Relaxed point defects in Rh17S15 (Pm-3m)

Each is one defect in a periodic cell, named by the atoms that it adds and removes. Nearby atoms may have rearranged, and its site needn't be the most stable one. Unless it was free, the lattice is the bulk crystal's, which may come from another functional.

One interstitial Si atom (Rh34S30Si), relaxed in r2SCAN with the lattice free:
65
Lattice="10.0038 0 0 0 9.9624 0 0 0 9.9624" pbc="T T T"
Rh 3.573 1.427 1.424
Rh 6.436 1.427 1.424
Rh 1.45 3.549 1.438
Rh 8.559 3.549 1.438
Rh 1.45 6.413 1.438
Rh 8.559 6.413 1.438
Rh 3.573 8.535 1.424
Rh 6.436 8.535 1.424
S 0.002 0 2.365
Rh 5.004 4.981 2.594
S 5.004 2.704 2.701
S 2.709 4.981 2.695
S 7.3 4.981 2.695
S 5.004 7.259 2.701
S 3.277 0 3.317
S 6.732 0 3.317
S 0.002 3.291 3.288
S 0.002 6.672 3.288
Rh 1.45 1.441 3.547
Rh 8.559 1.441 3.547
Rh 1.45 8.521 3.547
Rh 8.559 8.521 3.547
Rh 5.004 0 4.978
Rh 5.004 2.597 4.978
S 2.709 2.697 4.978
S 7.3 2.697 4.978
Rh 0.002 4.981 4.978
Rh 2.606 4.981 4.978
Rh 7.402 4.981 4.978
S 2.709 7.265 4.978
S 7.3 7.265 4.978
Rh 5.004 7.365 4.978
Rh 1.45 1.441 6.41
Rh 8.559 1.441 6.41
Rh 1.45 8.521 6.41
Rh 8.559 8.521 6.41
S 3.277 0 6.64
S 6.732 0 6.64
S 0.002 3.291 6.669
S 0.002 6.672 6.669
S 5.004 2.704 7.256
S 2.709 4.981 7.262
S 7.3 4.981 7.262
S 5.004 7.259 7.256
Rh 5.004 4.981 7.363
S 0.002 0 7.591
Rh 3.573 1.427 8.532
Rh 6.436 1.427 8.532
Rh 1.45 3.549 8.518
Rh 8.559 3.549 8.518
Rh 1.45 6.413 8.518
Rh 8.559 6.413 8.518
Rh 3.573 8.535 8.532
Rh 6.436 8.535 8.532
Rh 0.002 0 9.96
S 2.292 0 9.96
Si 5.004 0 9.96
S 7.716 0 9.96
S 0.002 2.368 9.96
S 3.277 3.32 9.96
S 6.732 3.32 9.96
Rh 5.004 4.981 9.96
S 3.277 6.642 9.96
S 6.732 6.642 9.96
S 0.002 7.594 9.96
